Relaxed point defects in ZnAgGaS3 (I-42d)

Each is one defect in a periodic cell, named by the atoms that it adds and removes. Nearby atoms may have rearranged, and its site needn't be the most stable one. Unless it was free, the lattice is the bulk crystal's, which may come from another functional.

One Ag vacancy (Ag15Ga16S48Zn16), relaxed in r2SCAN+rVV10:
95
Lattice="11.1719 0 0 -16.7578 11.1719 0 -8.3789 2.793 15.8064" pbc="T T T"
Zn -2.788 2.783 0.025
Zn 2.788 2.79 0.021
Zn -5.584 5.597 0.012
Zn -0.003 5.578 0.013
Zn -8.373 8.384 0.017
Zn -2.799 8.391 0.025
Zn -16.757 11.173 0.027
Zn -11.173 11.171 0.054
S -1.492 1.276 1.281
S 4.056 1.262 1.294
S -4.084 4.322 1.263
S 1.485 4.304 1.28
S -7.071 6.869 1.279
S -1.503 6.853 1.264
S -9.643 9.909 1.291
S -4.094 9.898 1.282
Ag 0.077 2.715 2.64
Ag 5.585 2.796 2.559
Ga -8.379 5.587 2.646
Ag -11.169 8.376 2.56
Ag -5.663 8.455 2.64
Ga -2.793 5.587 2.67
Ga -8.324 11.148 2.713
Ga -14.021 11.195 2.715
S 7.137 1.41 3.949
S -1.536 4.179 3.947
S -4.05 6.993 3.949
S -12.723 9.762 3.949
S -7.164 4.164 3.954
S -9.592 7.009 3.956
S 1.447 1.251 4.109
S -7.032 9.922 4.108
Ga 2.734 2.736 5.233
Ga -8.319 8.437 5.233
Ga -2.742 2.751 5.292
Ag -5.595 5.567 5.334
Ag 0.007 5.604 5.334
Ga -14.015 8.421 5.294
Ag -11.172 11.172 5.337
S -1.391 1.427 6.516
S -15.365 9.745 6.519
S 4.078 1.522 6.64
S -4.071 4.052 6.633
S 1.493 4.058 6.637
S -7.078 7.116 6.638
S -1.514 7.12 6.635
S -9.663 9.65 6.641
Zn -0.039 2.744 7.837
Zn -5.546 8.429 7.839
Zn -14.025 11.134 7.824
Zn -8.316 11.21 7.822
Zn -5.583 2.788 7.88
Zn -8.379 5.587 7.87
Zn -2.793 5.586 7.89
Zn -11.173 8.384 7.882
S -6.852 4.297 9.142
S -1.27 4.274 9.133
S -9.905 6.876 9.146
S -4.315 6.898 9.134
S -12.457 9.885 9.127
S -6.857 9.875 9.146
S -21.055 12.46 9.125
S -15.487 12.47 9.145
Ag 2.797 2.791 10.44
Ag -8.383 8.383 10.444
Ag -2.796 2.787 10.45
Ga -5.583 5.601 10.519
Ga -0.002 5.569 10.52
Ag -13.958 8.382 10.45
Ga -16.758 11.173 10.52
Ga -11.17 11.173 10.503
S -4.192 4.351 11.846
S -12.568 6.815 11.848
S -9.78 9.937 11.848
S -12.558 12.415 11.843
S 1.396 4.336 11.852
S -6.985 6.83 11.85
S -15.36 9.934 11.853
S -18.153 12.411 11.856
Ga -8.379 5.581 13.167
Ga -2.796 5.585 13.174
Ag -11.175 8.377 13.243
Ga -19.553 11.173 13.172
Ga -13.961 11.179 13.162
Ag -5.577 2.789 13.252
Ag -0.012 2.799 13.262
Ag -5.587 8.381 13.253
S -7.107 4.288 14.555
S -1.535 4.29 14.575
S -9.653 6.876 14.554
S -4.066 6.882 14.564
S -18.282 9.878 14.564
S -12.69 9.884 14.553
S -20.814 12.47 14.572
S -15.231 12.471 14.555
